Relaxed structures: Fm-3m Ir(110) on Pnnm InS(100)

4 cells of Ir(110) on 1 of InS(100), with [001] along [001]; the film is strained by +3.2% and −1.3% in the plane and −0.5% along its normal. The learned potential PET-MAD placed the film on the substrate, for up to three pairs of terminations. DFT then relaxed up to 6 Å on each side of the interface, with the rest of the substrate held and the rest of the film rigid, and the same atoms of each slab alone.

The strained slab of Fm-3m Ir(110) alone (Ir36), relaxed in r2SCAN+rVV10:
36
Lattice="3.9544 0 0 0 10.6999 0 0 0 24" pbc="T T F"
Ir 3.454 1.262 6.769
Ir 3.454 3.937 6.769
Ir 3.454 6.612 6.769
Ir 3.454 9.287 6.768
Ir 1.477 2.6 7.919
Ir 1.477 5.275 7.919
Ir 1.477 7.95 7.919
Ir 1.477 10.624 7.919
Ir 3.454 1.262 9.341
Ir 3.454 3.937 9.341
Ir 3.454 6.612 9.341
Ir 3.454 9.287 9.341
Ir 1.477 2.6 10.659
Ir 1.477 5.275 10.659
Ir 1.477 7.95 10.659
Ir 1.477 10.624 10.659
Ir 3.454 1.262 12.006
Ir 3.454 3.937 12.006
Ir 3.454 6.612 12.006
Ir 3.454 9.287 12.006
Ir 1.478 2.6 13.322
Ir 1.478 5.275 13.322
Ir 1.478 7.95 13.322
Ir 1.478 10.625 13.322
Ir 3.456 1.262 14.688
Ir 3.456 3.937 14.688
Ir 3.456 6.612 14.688
Ir 3.456 9.287 14.688
Ir 1.481 2.6 16.092
Ir 1.481 5.275 16.092
Ir 1.481 7.95 16.092
Ir 1.481 10.625 16.092
Ir 3.46 1.264 17.255
Ir 3.46 3.939 17.255
Ir 3.46 6.614 17.255
Ir 3.46 9.289 17.255
